Relaxed surfaces of In2Ti5N3 (R-3m)

Miller indices refer to the conventional cell with roughly a = 3.1 Å, c = 49.3 Å. A slab's termination, or an adsorbate's site, needn't be the most stable one. Unless it was free, the lattice is the bulk crystal's, which may come from another functional.

A (01-12) slab (8 In, 12 N and 20 Ti atoms), relaxed in RPBE with the first 20 atoms held:
40
Lattice="3.1039 0 0 0 16.6951 0 0 0 27.0448" pbc="T T F"
Ti 1.552 13.924 11.048
Ti 0 6.753 11.175
N 1.552 0.767 11.43
In 0 11.404 11.677
N 1.552 7.77 12.186
Ti 0 16.118 12.186
In 0 4.137 12.695
N 1.552 14.774 12.942
Ti 0 8.788 13.197
Ti 1.552 1.616 13.324
Ti 0 13.636 13.721
Ti 1.552 6.464 13.848
N 0 0.479 14.103
In 1.552 11.115 14.35
N 0 7.482 14.859
Ti 1.552 15.829 14.859
In 1.552 3.849 15.368
N 0 14.485 15.615
Ti 1.552 8.5 15.87
Ti 0 1.328 15.997
In 0 4.677 7.211
Ti 1.552 2.106 8.196
N 0 0.902 8.731
Ti 1.552 7.005 8.676
N 0 8.111 9.447
Ti 1.552 16.42 9.667
In 1.552 4.428 9.973
N 0 14.978 10.27
Ti 1.552 9.013 10.528
Ti 0 1.941 10.659
Ti 1.552 13.312 16.385
Ti 0 6.24 16.516
N 1.552 0.274 16.774
In 0 10.824 17.072
Ti 0 15.528 17.378
N 1.552 7.142 17.598
N 1.552 14.35 18.313
Ti 0 8.248 18.369
Ti 0 13.147 18.849
In 1.552 10.576 19.834

A (01-12) slab (8 In, 12 N and 20 Ti atoms), relaxed in RPBE with the first 20 atoms held:
40
Lattice="3.1039 0 0 0 16.6951 0 0 0 27.0448" pbc="T T F"
In 0 4.677 5.961
Ti 1.552 2.106 6.946
Ti 1.552 7.005 7.426
N 0 0.902 7.481
N 0 8.111 8.197
Ti 1.552 16.42 8.417
In 1.552 4.428 8.723
N 0 14.978 9.02
Ti 1.552 9.013 9.278
Ti 0 1.941 9.409
Ti 1.552 13.924 9.798
Ti 0 6.753 9.925
N 1.552 0.767 10.18
In 0 11.404 10.427
N 1.552 7.77 10.936
Ti 0 16.118 10.936
In 0 4.137 11.445
N 1.552 14.774 11.692
Ti 0 8.788 11.947
Ti 1.552 1.616 12.074
Ti 0 13.626 12.476
Ti 1.552 6.48 12.583
N 0 0.482 12.853
In 1.552 11.116 13.089
N 0 7.493 13.591
Ti 1.552 15.812 13.55
N 0 14.495 14.318
In 1.552 3.834 14.404
Ti 1.552 8.536 14.593
Ti 0 1.251 14.749
Ti 1.552 13.31 15.108
Ti 0 6.289 15.28
N 1.552 0.21 15.512
In 0 10.84 15.805
Ti 0 15.485 16.11
N 1.552 7.205 16.347
N 1.552 14.325 17.05
Ti 0 8.296 17.12
Ti 0 13.132 17.588
In 1.552 10.593 18.585

A (01-12) slab with H added as an adsorbate (1 H, 16 In, 24 N and 40 Ti atoms), relaxed in RPBE with the first 40 atoms held:
81
Lattice="6.2079 0 0 0 16.6951 0 0 0 27.0448" pbc="T T F"
In 0 4.677 5.961
In 3.104 4.677 5.961
Ti 1.552 2.106 6.946
Ti 4.656 2.106 6.946
Ti 1.552 7.005 7.426
Ti 4.656 7.005 7.426
N 0 0.902 7.481
N 3.104 0.902 7.481
N 0 8.111 8.197
N 3.104 8.111 8.197
Ti 1.552 16.42 8.417
Ti 4.656 16.42 8.417
In 1.552 4.428 8.723
In 4.656 4.428 8.723
N 0 14.978 9.02
N 3.104 14.978 9.02
Ti 1.552 9.013 9.278
Ti 4.656 9.013 9.278
Ti 0 1.941 9.409
Ti 3.104 1.941 9.409
Ti 1.552 13.924 9.798
Ti 4.656 13.924 9.798
Ti 0 6.753 9.925
Ti 3.104 6.753 9.925
N 1.552 0.767 10.18
N 4.656 0.767 10.18
In 0 11.404 10.427
In 3.104 11.404 10.427
N 1.552 7.77 10.936
N 4.656 7.77 10.936
Ti 0 16.118 10.936
Ti 3.104 16.118 10.936
In 0 4.137 11.445
In 3.104 4.137 11.445
N 1.552 14.774 11.692
N 4.656 14.774 11.692
Ti 0 8.788 11.947
Ti 3.104 8.788 11.947
Ti 1.552 1.616 12.074
Ti 4.656 1.616 12.074
Ti 0 13.624 12.482
Ti 3.104 13.624 12.482
Ti 1.552 6.476 12.581
Ti 4.656 6.481 12.583
N 0 0.479 12.853
N 3.104 0.479 12.853
In 1.552 11.116 13.095
In 4.656 11.112 13.098
N 3.106 7.494 13.591
N 6.206 7.494 13.591
Ti 1.552 15.81 13.551
Ti 4.656 15.809 13.55
N 3.105 14.495 14.321
N 6.207 14.495 14.321
In 1.552 3.829 14.396
In 4.656 3.822 14.39
Ti 1.552 8.534 14.583
Ti 4.656 8.532 14.611
Ti 0 1.251 14.742
Ti 3.104 1.251 14.742
Ti 1.552 13.303 15.112
Ti 4.656 13.301 15.116
Ti 3.116 6.276 15.263
Ti 6.196 6.276 15.263
N 1.552 0.213 15.511
N 4.656 0.214 15.51
In 0.007 10.824 15.821
In 3.097 10.824 15.821
Ti 0.001 15.491 16.105
Ti 3.103 15.491 16.105
N 1.552 7.149 16.279
N 4.656 7.194 16.347
N 1.552 14.328 17.046
N 4.656 14.351 17.049
Ti 0.053 8.257 17.142
Ti 3.052 8.256 17.142
Ti 3.129 13.156 17.591
Ti 6.183 13.156 17.591
H 1.552 8.581 18.383
In 4.656 10.575 18.605
In 1.552 10.841 18.653

A (01-12) slab with H added as an adsorbate (1 H, 16 In, 24 N and 40 Ti atoms), relaxed in RPBE with the first 40 atoms held:
81
Lattice="6.2079 0 0 0 16.6951 0 0 0 27.0448" pbc="T T F"
In 0 4.677 5.961
In 3.104 4.677 5.961
Ti 1.552 2.106 6.946
Ti 4.656 2.106 6.946
Ti 1.552 7.005 7.426
Ti 4.656 7.005 7.426
N 0 0.902 7.481
N 3.104 0.902 7.481
N 0 8.111 8.197
N 3.104 8.111 8.197
Ti 1.552 16.42 8.417
Ti 4.656 16.42 8.417
In 1.552 4.428 8.723
In 4.656 4.428 8.723
N 0 14.978 9.02
N 3.104 14.978 9.02
Ti 1.552 9.013 9.278
Ti 4.656 9.013 9.278
Ti 0 1.941 9.409
Ti 3.104 1.941 9.409
Ti 1.552 13.924 9.798
Ti 4.656 13.924 9.798
Ti 0 6.753 9.925
Ti 3.104 6.753 9.925
N 1.552 0.767 10.18
N 4.656 0.767 10.18
In 0 11.404 10.427
In 3.104 11.404 10.427
N 1.552 7.77 10.936
N 4.656 7.77 10.936
Ti 0 16.118 10.936
Ti 3.104 16.118 10.936
In 0 4.137 11.445
In 3.104 4.137 11.445
N 1.552 14.774 11.692
N 4.656 14.774 11.692
Ti 0 8.788 11.947
Ti 3.104 8.788 11.947
Ti 1.552 1.616 12.074
Ti 4.656 1.616 12.074
Ti 3.105 13.623 12.48
Ti 6.207 13.623 12.48
Ti 1.552 6.479 12.58
Ti 4.656 6.479 12.581
N 0 0.477 12.852
N 3.104 0.477 12.852
In 1.552 11.113 13.096
In 4.656 11.114 13.098
Ti 1.552 15.813 13.549
Ti 4.656 15.807 13.55
N 0 7.491 13.589
N 3.104 7.491 13.589
N 3.107 14.493 14.321
N 6.204 14.493 14.321
In 1.552 3.826 14.397
In 4.656 3.826 14.392
Ti 1.552 8.536 14.59
Ti 4.656 8.536 14.595
Ti 3.105 1.25 14.741
Ti 6.206 1.25 14.741
Ti 1.552 13.312 15.105
Ti 4.656 13.303 15.131
Ti 0.003 6.276 15.266
Ti 3.101 6.276 15.266
N 1.552 0.218 15.503
N 4.656 0.214 15.51
In 0.008 10.843 15.823
In 3.096 10.843 15.823
Ti 3.111 15.48 16.109
Ti 6.201 15.48 16.109
N 1.552 7.185 16.336
N 4.656 7.172 16.332
N 1.552 14.366 17.007
Ti 3.129 8.264 17.11
Ti 6.183 8.264 17.11
N 4.656 14.316 17.062
Ti 0.048 13.146 17.619
Ti 3.056 13.146 17.619
In 1.552 10.319 18.619
In 4.656 10.582 18.608
H 1.552 12.531 18.765

A (01-12) slab with H added as an adsorbate (1 H, 16 In, 24 N and 40 Ti atoms), relaxed in RPBE with the first 40 atoms held:
81
Lattice="6.2079 0 0 0 16.6951 0 0 0 27.0448" pbc="T T F"
In 0 4.677 5.961
In 3.104 4.677 5.961
Ti 1.552 2.106 6.946
Ti 4.656 2.106 6.946
Ti 1.552 7.005 7.426
Ti 4.656 7.005 7.426
N 0 0.902 7.481
N 3.104 0.902 7.481
N 0 8.111 8.197
N 3.104 8.111 8.197
Ti 1.552 16.42 8.417
Ti 4.656 16.42 8.417
In 1.552 4.428 8.723
In 4.656 4.428 8.723
N 0 14.978 9.02
N 3.104 14.978 9.02
Ti 1.552 9.013 9.278
Ti 4.656 9.013 9.278
Ti 0 1.941 9.409
Ti 3.104 1.941 9.409
Ti 1.552 13.924 9.798
Ti 4.656 13.924 9.798
Ti 0 6.753 9.925
Ti 3.104 6.753 9.925
N 1.552 0.767 10.18
N 4.656 0.767 10.18
In 0 11.404 10.427
In 3.104 11.404 10.427
N 1.552 7.77 10.936
N 4.656 7.77 10.936
Ti 0 16.118 10.936
Ti 3.104 16.118 10.936
In 0 4.137 11.445
In 3.104 4.137 11.445
N 1.552 14.774 11.692
N 4.656 14.774 11.692
Ti 0 8.788 11.947
Ti 3.104 8.788 11.947
Ti 1.552 1.616 12.074
Ti 4.656 1.616 12.074
Ti 0 13.631 12.478
Ti 3.104 13.623 12.471
Ti 1.552 6.479 12.583
Ti 4.656 6.479 12.583
N 0 0.479 12.856
N 3.104 0.479 12.853
In 1.548 11.116 13.093
In 4.659 11.116 13.093
N 0 7.493 13.589
N 3.104 7.498 13.59
Ti 1.551 15.805 13.558
Ti 4.657 15.805 13.558
N 0 14.485 14.328
N 3.104 14.487 14.315
In 1.552 3.826 14.403
In 4.656 3.826 14.403
Ti 1.549 8.541 14.597
Ti 4.659 8.541 14.597
Ti 0 1.248 14.748
Ti 3.104 1.244 14.747
Ti 1.56 13.317 15.105
Ti 4.648 13.317 15.105
Ti 0 6.277 15.268
Ti 3.104 6.278 15.265
N 1.552 0.207 15.514
N 4.656 0.207 15.514
In 3.104 10.838 15.815
In 0 10.887 15.847
Ti 0 15.482 16.116
Ti 3.104 15.487 16.113
N 1.551 7.189 16.333
N 4.657 7.189 16.333
N 1.549 14.314 17.036
N 4.659 14.314 17.036
Ti 0 8.283 17.105
Ti 3.104 8.272 17.109
Ti 3.104 13.132 17.592
Ti 0 13.235 17.788
In 1.568 10.566 18.577
In 4.64 10.566 18.577
H 0 13.732 19.481

A (01-12) slab with N added as an adsorbate (16 In, 25 N and 40 Ti atoms), relaxed in RPBE with the first 40 atoms held:
81
Lattice="6.2079 0 0 0 16.6951 0 0 0 27.0448" pbc="T T F"
In 0 4.677 5.961
In 3.104 4.677 5.961
Ti 1.552 2.106 6.946
Ti 4.656 2.106 6.946
Ti 1.552 7.005 7.426
Ti 4.656 7.005 7.426
N 0 0.902 7.481
N 3.104 0.902 7.481
N 0 8.111 8.197
N 3.104 8.111 8.197
Ti 1.552 16.42 8.417
Ti 4.656 16.42 8.417
In 1.552 4.428 8.723
In 4.656 4.428 8.723
N 0 14.978 9.02
N 3.104 14.978 9.02
Ti 1.552 9.013 9.278
Ti 4.656 9.013 9.278
Ti 0 1.941 9.409
Ti 3.104 1.941 9.409
Ti 1.552 13.924 9.798
Ti 4.656 13.924 9.798
Ti 0 6.753 9.925
Ti 3.104 6.753 9.925
N 1.552 0.767 10.18
N 4.656 0.767 10.18
In 0 11.404 10.427
In 3.104 11.404 10.427
N 1.552 7.77 10.936
N 4.656 7.77 10.936
Ti 0 16.118 10.936
Ti 3.104 16.118 10.936
In 0 4.137 11.445
In 3.104 4.137 11.445
N 1.552 14.774 11.692
N 4.656 14.774 11.692
Ti 0 8.788 11.947
Ti 3.104 8.788 11.947
Ti 1.552 1.616 12.074
Ti 4.656 1.616 12.074
Ti 0 13.622 12.484
Ti 3.104 13.622 12.484
Ti 1.552 6.478 12.588
Ti 4.656 6.484 12.593
N 0 0.48 12.852
N 3.104 0.48 12.852
In 1.552 11.116 13.092
In 4.656 11.106 13.102
Ti 1.552 15.814 13.548
Ti 4.656 15.81 13.55
N 3.108 7.508 13.594
N 6.204 7.508 13.594
N 3.105 14.494 14.322
N 6.207 14.494 14.322
In 1.552 3.832 14.401
In 4.656 3.823 14.391
Ti 1.552 8.528 14.586
Ti 4.656 8.514 14.612
Ti 0 1.255 14.741
Ti 3.104 1.255 14.741
Ti 1.552 13.296 15.115
Ti 4.656 13.285 15.121
Ti 3.127 6.279 15.255
Ti 6.185 6.279 15.255
N 1.552 0.213 15.505
N 4.656 0.215 15.507
In 0.016 10.809 15.84
In 3.088 10.809 15.84
Ti 0 15.494 16.099
Ti 3.103 15.494 16.099
N 1.552 7.162 16.224
N 4.656 7.183 16.341
N 1.552 14.338 17.041
N 4.656 14.349 17.047
Ti 0.144 8.264 17.266
Ti 2.96 8.264 17.266
Ti 3.119 13.162 17.58
Ti 6.193 13.162 17.58
N 1.552 8.641 18.51
In 4.656 10.637 18.546
In 1.552 10.864 18.784

A (01-12) slab with N added as an adsorbate (16 In, 25 N and 40 Ti atoms), relaxed in RPBE with the first 40 atoms held:
81
Lattice="6.2079 0 0 0 16.6951 0 0 0 27.0448" pbc="T T F"
In 0 4.677 5.961
In 3.104 4.677 5.961
Ti 1.552 2.106 6.946
Ti 4.656 2.106 6.946
Ti 1.552 7.005 7.426
Ti 4.656 7.005 7.426
N 0 0.902 7.481
N 3.104 0.902 7.481
N 0 8.111 8.197
N 3.104 8.111 8.197
Ti 1.552 16.42 8.417
Ti 4.656 16.42 8.417
In 1.552 4.428 8.723
In 4.656 4.428 8.723
N 0 14.978 9.02
N 3.104 14.978 9.02
Ti 1.552 9.013 9.278
Ti 4.656 9.013 9.278
Ti 0 1.941 9.409
Ti 3.104 1.941 9.409
Ti 1.552 13.924 9.798
Ti 4.656 13.924 9.798
Ti 0 6.753 9.925
Ti 3.104 6.753 9.925
N 1.552 0.767 10.18
N 4.656 0.767 10.18
In 0 11.404 10.427
In 3.104 11.404 10.427
N 1.552 7.77 10.936
N 4.656 7.77 10.936
Ti 0 16.118 10.936
Ti 3.104 16.118 10.936
In 0 4.137 11.445
In 3.104 4.137 11.445
N 1.552 14.774 11.692
N 4.656 14.774 11.692
Ti 0 8.788 11.947
Ti 3.104 8.788 11.947
Ti 1.552 1.616 12.074
Ti 4.656 1.616 12.074
Ti 3.105 13.623 12.476
Ti 6.207 13.623 12.476
Ti 1.552 6.474 12.577
Ti 4.656 6.477 12.58
N 0 0.472 12.852
N 3.104 0.472 12.852
In 1.552 11.113 13.09
In 4.656 11.117 13.101
N 0 7.492 13.587
N 3.104 7.492 13.587
Ti 1.552 15.804 13.558
Ti 4.656 15.802 13.559
N 3.112 14.477 14.326
N 6.199 14.477 14.326
In 1.552 3.821 14.395
In 4.656 3.822 14.388
Ti 1.552 8.548 14.595
Ti 4.656 8.549 14.602
Ti 3.104 1.254 14.734
Ti 6.207 1.254 14.734
Ti 1.552 13.315 15.094
Ti 4.656 13.315 15.128
Ti 0.002 6.261 15.248
Ti 3.102 6.262 15.249
N 1.552 0.223 15.495
N 4.656 0.212 15.507
In 0.016 10.855 15.847
In 3.088 10.856 15.847
Ti 3.124 15.477 16.108
Ti 6.188 15.477 16.107
N 1.552 7.168 16.317
N 4.656 7.159 16.32
N 1.552 14.368 16.942
Ti 3.12 8.248 17.085
Ti 6.192 8.248 17.085
N 4.656 14.32 17.052
Ti 0.142 13.124 17.734
Ti 2.961 13.123 17.735
In 4.656 10.538 18.541
In 1.552 10.264 18.719
N 1.551 12.483 18.882

A (01-12) slab with H added as an adsorbate (1 H, 12 In, 18 N and 30 Ti atoms), relaxed in RPBE with the first 40 atoms held:
61
Lattice="6.2079 0 0 0 16.6951 0 0 0 24.3722" pbc="T T F"
In 0 4.687 5.988
In 3.104 4.687 5.988
Ti 1.552 2.101 6.949
Ti 4.656 2.101 6.949
N 0 0.895 7.468
N 3.104 0.895 7.468
Ti 1.552 7.019 7.46
Ti 4.656 7.019 7.46
N 0 8.145 8.209
N 3.104 8.145 8.209
Ti 1.552 16.41 8.416
Ti 4.656 16.41 8.416
In 1.552 4.416 8.762
In 4.656 4.416 8.762
N 0 14.98 9.012
N 3.104 14.98 9.012
Ti 1.552 9.077 9.275
Ti 4.656 9.077 9.275
Ti 0 1.905 9.402
Ti 3.104 1.905 9.402
Ti 1.552 13.924 9.798
Ti 4.656 13.924 9.798
Ti 0 6.753 9.925
Ti 3.104 6.753 9.925
N 1.552 0.767 10.18
N 4.656 0.767 10.18
In 0 11.404 10.427
In 3.104 11.404 10.427
N 1.552 7.77 10.936
N 4.656 7.77 10.936
Ti 0 16.118 10.936
Ti 3.104 16.118 10.936
In 0 4.137 11.445
In 3.104 4.137 11.445
N 1.552 14.774 11.692
N 4.656 14.774 11.692
Ti 0 8.788 11.947
Ti 3.104 8.788 11.947
Ti 1.552 1.616 12.074
Ti 4.656 1.616 12.074
Ti 0 13.598 12.481
Ti 3.104 13.593 12.482
Ti 1.563 6.534 12.585
Ti 4.645 6.534 12.585
N 0 0.558 12.86
N 3.104 0.559 12.859
In 1.548 11.106 13.119
In 4.66 11.106 13.119
Ti 1.552 15.825 13.443
Ti 4.656 15.825 13.443
N 0 7.389 13.621
N 3.104 7.443 13.676
N 0 14.643 14.395
N 3.104 14.663 14.397
Ti 1.502 8.526 14.457
Ti 4.706 8.526 14.457
Ti 1.575 13.462 14.926
Ti 4.633 13.462 14.926
H 0 8.878 15.687
In 3.104 10.858 15.915
In 0 11.122 15.956

A (01-12) slab with H added as an adsorbate (1 H, 12 In, 18 N and 30 Ti atoms), relaxed in RPBE with the first 40 atoms held:
61
Lattice="6.2079 0 0 0 16.6951 0 0 0 24.3722" pbc="T T F"
In 0 4.687 5.988
In 3.104 4.687 5.988
Ti 1.552 2.101 6.949
Ti 4.656 2.101 6.949
N 0 0.895 7.468
N 3.104 0.895 7.468
Ti 1.552 7.019 7.46
Ti 4.656 7.019 7.46
N 0 8.145 8.209
N 3.104 8.145 8.209
Ti 1.552 16.41 8.416
Ti 4.656 16.41 8.416
In 1.552 4.416 8.762
In 4.656 4.416 8.762
N 0 14.98 9.012
N 3.104 14.98 9.012
Ti 1.552 9.077 9.275
Ti 4.656 9.077 9.275
Ti 0 1.905 9.402
Ti 3.104 1.905 9.402
Ti 1.552 13.924 9.798
Ti 4.656 13.924 9.798
Ti 0 6.753 9.925
Ti 3.104 6.753 9.925
N 1.552 0.767 10.18
N 4.656 0.767 10.18
In 0 11.404 10.427
In 3.104 11.404 10.427
N 1.552 7.77 10.936
N 4.656 7.77 10.936
Ti 0 16.118 10.936
Ti 3.104 16.118 10.936
In 0 4.137 11.445
In 3.104 4.137 11.445
N 1.552 14.774 11.692
N 4.656 14.774 11.692
Ti 0 8.788 11.947
Ti 3.104 8.788 11.947
Ti 1.552 1.616 12.074
Ti 4.656 1.616 12.074
Ti 3.117 13.609 12.468
Ti 6.195 13.609 12.468
Ti 1.552 6.533 12.589
Ti 4.656 6.531 12.587
N 3.105 0.556 12.858
N 6.207 0.556 12.858
In 4.656 11.114 13.113
In 1.552 11.163 13.141
Ti 1.552 15.821 13.445
Ti 4.656 15.831 13.448
N 0.002 7.427 13.67
N 3.102 7.427 13.67
Ti 1.552 8.542 14.425
Ti 4.656 8.529 14.426
N 0.004 14.63 14.382
N 3.1 14.63 14.382
Ti 4.656 13.44 14.922
Ti 1.552 13.531 15.106
In 3.122 10.845 15.881
In 6.189 10.845 15.881
H 1.552 13.8 16.851

A (01-12) slab with OH added as an adsorbate (1 H, 12 In, 18 N, 1 O and 30 Ti atoms), relaxed in RPBE with the first 40 atoms held:
62
Lattice="6.2079 0 0 0 16.6951 0 0 0 24.3722" pbc="T T F"
In 0 4.687 5.988
In 3.104 4.687 5.988
Ti 1.552 2.101 6.949
Ti 4.656 2.101 6.949
N 0 0.895 7.468
N 3.104 0.895 7.468
Ti 1.552 7.019 7.46
Ti 4.656 7.019 7.46
N 0 8.145 8.209
N 3.104 8.145 8.209
Ti 1.552 16.41 8.416
Ti 4.656 16.41 8.416
In 1.552 4.416 8.762
In 4.656 4.416 8.762
N 0 14.98 9.012
N 3.104 14.98 9.012
Ti 1.552 9.077 9.275
Ti 4.656 9.077 9.275
Ti 0 1.905 9.402
Ti 3.104 1.905 9.402
Ti 1.552 13.924 9.798
Ti 4.656 13.924 9.798
Ti 0 6.753 9.925
Ti 3.104 6.753 9.925
N 1.552 0.767 10.18
N 4.656 0.767 10.18
In 0 11.404 10.427
In 3.104 11.404 10.427
N 1.552 7.77 10.936
N 4.656 7.77 10.936
Ti 0 16.118 10.936
Ti 3.104 16.118 10.936
In 0 4.137 11.445
In 3.104 4.137 11.445
N 1.552 14.774 11.692
N 4.656 14.774 11.692
Ti 0 8.788 11.947
Ti 3.104 8.788 11.947
Ti 1.552 1.616 12.074
Ti 4.656 1.616 12.074
Ti 0 13.584 12.486
Ti 3.104 13.585 12.481
Ti 1.577 6.524 12.565
Ti 4.631 6.524 12.565
N 0 0.561 12.856
N 3.104 0.563 12.855
In 1.547 11.068 13.174
In 4.66 11.068 13.174
Ti 1.553 15.836 13.432
Ti 4.655 15.836 13.432
N 0.001 7.368 13.523
N 3.105 7.43 13.685
N 0 14.661 14.384
N 3.104 14.689 14.386
Ti 1.475 8.429 14.544
Ti 4.735 8.429 14.544
Ti 1.578 13.495 14.926
Ti 4.63 13.495 14.926
O 0.001 7.978 15.98
In 3.104 10.856 15.969
In 0 11.245 16.015
H 6.206 8.417 16.845

A (01-12) slab with OH added as an adsorbate (1 H, 12 In, 18 N, 1 O and 30 Ti atoms), relaxed in RPBE with the first 40 atoms held:
62
Lattice="6.2079 0 0 0 16.6951 0 0 0 24.3722" pbc="T T F"
In 0 4.687 5.988
In 3.104 4.687 5.988
Ti 1.552 2.101 6.949
Ti 4.656 2.101 6.949
N 0 0.895 7.468
N 3.104 0.895 7.468
Ti 1.552 7.019 7.46
Ti 4.656 7.019 7.46
N 0 8.145 8.209
N 3.104 8.145 8.209
Ti 1.552 16.41 8.416
Ti 4.656 16.41 8.416
In 1.552 4.416 8.762
In 4.656 4.416 8.762
N 0 14.98 9.012
N 3.104 14.98 9.012
Ti 1.552 9.077 9.275
Ti 4.656 9.077 9.275
Ti 0 1.905 9.402
Ti 3.104 1.905 9.402
Ti 1.552 13.924 9.798
Ti 4.656 13.924 9.798
Ti 0 6.753 9.925
Ti 3.104 6.753 9.925
N 1.552 0.767 10.18
N 4.656 0.767 10.18
In 0 11.404 10.427
In 3.104 11.404 10.427
N 1.552 7.77 10.936
N 4.656 7.77 10.936
Ti 0 16.118 10.936
Ti 3.104 16.118 10.936
In 0 4.137 11.445
In 3.104 4.137 11.445
N 1.552 14.774 11.692
N 4.656 14.774 11.692
Ti 0 8.788 11.947
Ti 3.104 8.788 11.947
Ti 1.552 1.616 12.074
Ti 4.656 1.616 12.074
Ti 3.114 13.611 12.47
Ti 6.198 13.611 12.471
Ti 1.552 6.53 12.587
Ti 4.656 6.53 12.586
N 3.105 0.555 12.857
N 6.207 0.556 12.856
In 4.655 11.11 13.098
In 1.552 11.187 13.163
Ti 1.552 15.801 13.448
Ti 4.656 15.837 13.442
N 0 7.427 13.667
N 3.104 7.427 13.667
Ti 1.552 8.538 14.422
Ti 4.656 8.536 14.423
N 0.006 14.625 14.358
N 3.1 14.626 14.357
Ti 4.656 13.422 14.885
Ti 1.553 13.618 15.293
In 3.125 10.823 15.875
In 6.187 10.826 15.873
O 1.55 14.183 17.051
H 1.594 13.735 17.906

A (01-12) slab with OH added as an adsorbate (1 H, 16 In, 24 N, 1 O and 40 Ti atoms), relaxed in RPBE with the first 40 atoms held:
82
Lattice="6.2079 0 0 0 16.6951 0 0 0 27.0448" pbc="T T F"
In 0 4.677 5.961
In 3.104 4.677 5.961
Ti 1.552 2.106 6.946
Ti 4.656 2.106 6.946
Ti 1.552 7.005 7.426
Ti 4.656 7.005 7.426
N 0 0.902 7.481
N 3.104 0.902 7.481
N 0 8.111 8.197
N 3.104 8.111 8.197
Ti 1.552 16.42 8.417
Ti 4.656 16.42 8.417
In 1.552 4.428 8.723
In 4.656 4.428 8.723
N 0 14.978 9.02
N 3.104 14.978 9.02
Ti 1.552 9.013 9.278
Ti 4.656 9.013 9.278
Ti 0 1.941 9.409
Ti 3.104 1.941 9.409
Ti 1.552 13.924 9.798
Ti 4.656 13.924 9.798
Ti 0 6.753 9.925
Ti 3.104 6.753 9.925
N 1.552 0.767 10.18
N 4.656 0.767 10.18
In 0 11.404 10.427
In 3.104 11.404 10.427
N 1.552 7.77 10.936
N 4.656 7.77 10.936
Ti 0 16.118 10.936
Ti 3.104 16.118 10.936
In 0 4.137 11.445
In 3.104 4.137 11.445
N 1.552 14.774 11.692
N 4.656 14.774 11.692
Ti 0 8.788 11.947
Ti 3.104 8.788 11.947
Ti 1.552 1.616 12.074
Ti 4.656 1.616 12.074
Ti 0 13.621 12.486
Ti 3.104 13.621 12.486
Ti 1.552 6.485 12.584
Ti 4.656 6.478 12.573
N 0 0.478 12.851
N 3.104 0.478 12.851
In 1.552 11.104 13.119
In 4.656 11.113 13.11
Ti 1.552 15.81 13.548
Ti 4.656 15.807 13.549
N 0.001 7.504 13.592
N 3.103 7.504 13.592
N 0.001 14.492 14.322
N 3.104 14.492 14.322
In 1.552 3.813 14.381
In 4.656 3.831 14.379
Ti 1.552 8.521 14.626
Ti 4.656 8.533 14.592
Ti 3.105 1.258 14.735
Ti 6.207 1.258 14.735
Ti 1.552 13.293 15.119
Ti 4.656 13.286 15.125
Ti 0.025 6.263 15.239
Ti 3.078 6.264 15.239
N 1.552 0.22 15.499
N 4.656 0.219 15.503
In 3.107 10.783 15.884
In 6.205 10.782 15.884
Ti 0 15.503 16.091
Ti 3.104 15.503 16.091
N 4.656 7.132 16.183
N 1.552 7.174 16.36
N 4.656 14.347 17.038
N 1.552 14.373 17.037
Ti 3.187 8.151 17.238
Ti 6.125 8.151 17.238
Ti 0.027 13.186 17.592
Ti 3.078 13.187 17.592
O 4.656 7.651 18.663
In 1.552 10.557 18.662
In 4.656 10.935 18.698
H 4.656 8.08 19.533

A (01-12) slab with OH added as an adsorbate (1 H, 16 In, 24 N, 1 O and 40 Ti atoms), relaxed in RPBE with the first 40 atoms held:
82
Lattice="6.2079 0 0 0 16.6951 0 0 0 27.0448" pbc="T T F"
In 0 4.677 5.961
In 3.104 4.677 5.961
Ti 1.552 2.106 6.946
Ti 4.656 2.106 6.946
Ti 1.552 7.005 7.426
Ti 4.656 7.005 7.426
N 0 0.902 7.481
N 3.104 0.902 7.481
N 0 8.111 8.197
N 3.104 8.111 8.197
Ti 1.552 16.42 8.417
Ti 4.656 16.42 8.417
In 1.552 4.428 8.723
In 4.656 4.428 8.723
N 0 14.978 9.02
N 3.104 14.978 9.02
Ti 1.552 9.013 9.278
Ti 4.656 9.013 9.278
Ti 0 1.941 9.409
Ti 3.104 1.941 9.409
Ti 1.552 13.924 9.798
Ti 4.656 13.924 9.798
Ti 0 6.753 9.925
Ti 3.104 6.753 9.925
N 1.552 0.767 10.18
N 4.656 0.767 10.18
In 0 11.404 10.427
In 3.104 11.404 10.427
N 1.552 7.77 10.936
N 4.656 7.77 10.936
Ti 0 16.118 10.936
Ti 3.104 16.118 10.936
In 0 4.137 11.445
In 3.104 4.137 11.445
N 1.552 14.774 11.692
N 4.656 14.774 11.692
Ti 0 8.788 11.947
Ti 3.104 8.788 11.947
Ti 1.552 1.616 12.074
Ti 4.656 1.616 12.074
Ti 0 13.631 12.478
Ti 3.104 13.622 12.475
Ti 1.552 6.478 12.582
Ti 4.655 6.478 12.582
N 0 0.479 12.858
N 3.104 0.477 12.852
In 1.545 11.117 13.09
In 4.663 11.117 13.091
N 0 7.491 13.588
N 3.104 7.501 13.591
Ti 1.55 15.803 13.559
Ti 4.658 15.803 13.559
N 0 14.484 14.328
N 3.104 14.487 14.317
In 1.552 3.826 14.405
In 4.656 3.825 14.405
Ti 1.546 8.548 14.595
Ti 4.662 8.548 14.595
Ti 3.104 1.247 14.74
Ti 0 1.248 14.75
Ti 1.559 13.315 15.107
Ti 4.649 13.315 15.108
Ti 0 6.274 15.264
Ti 3.104 6.28 15.26
N 1.552 0.207 15.512
N 4.655 0.207 15.512
In 3.104 10.833 15.795
In 0.001 10.917 15.875
Ti 0 15.467 16.115
Ti 3.104 15.494 16.107
N 1.552 7.19 16.326
N 4.656 7.19 16.327
N 1.549 14.31 17.014
N 4.66 14.31 17.02
Ti 0 8.282 17.099
Ti 3.104 8.278 17.103
Ti 3.104 13.113 17.553
Ti 0 13.315 17.961
In 1.575 10.542 18.573
In 4.633 10.545 18.569
O 6.188 13.92 19.707
H 0.125 13.489 20.559
